Relaxed structures from a DFT study of gaseous CaI; name: calcium monoiodide

They can include metastable forms and fragments. An ion may have rearranged or come apart. Learned potentials proposed many of the starting structures.

The neutral form of CaI (1 Ca and 1 I atoms, doublet), relaxed in ωB97X-D3(BJ):
2
pbc="F F F"
Ca 1.137 -0.358 -0.682
I -1.137 0.358 0.682

The cation of CaI (1 Ca and 1 I atoms, charge +1, singlet), relaxed in ωB97X-D3(BJ):
2
pbc="F F F"
Ca 1.092 -0.356 -0.642
I -1.092 0.356 0.642

The anion of CaI (1 Ca and 1 I atoms, charge -1, singlet), relaxed in ωB97X-D3(BJ):
2
pbc="F F F"
Ca 1.163 -0.393 -0.733
I -1.163 0.393 0.733
